Relaxed crystal structures

MgSn(AsO4)2 (C2/m), relaxed in r2SCAN:
{"group": "C2/m", "cell": {"a": 8.145, "b": 5.498, "c": 6.575, "beta": 91.11}, "sites": [["Mg", "2a", 0, 0, 0], ["Sn", "2c", 0, 0, 0.5], ["As", "4i", 0.35, 0, 0.2505], ["O", "4i", 0.2416, 0, 0.0391], ["O", "4i", 0.246, 0, 0.4702], ["O", "8j", 0.0246, 0.2474, 0.7403]]}
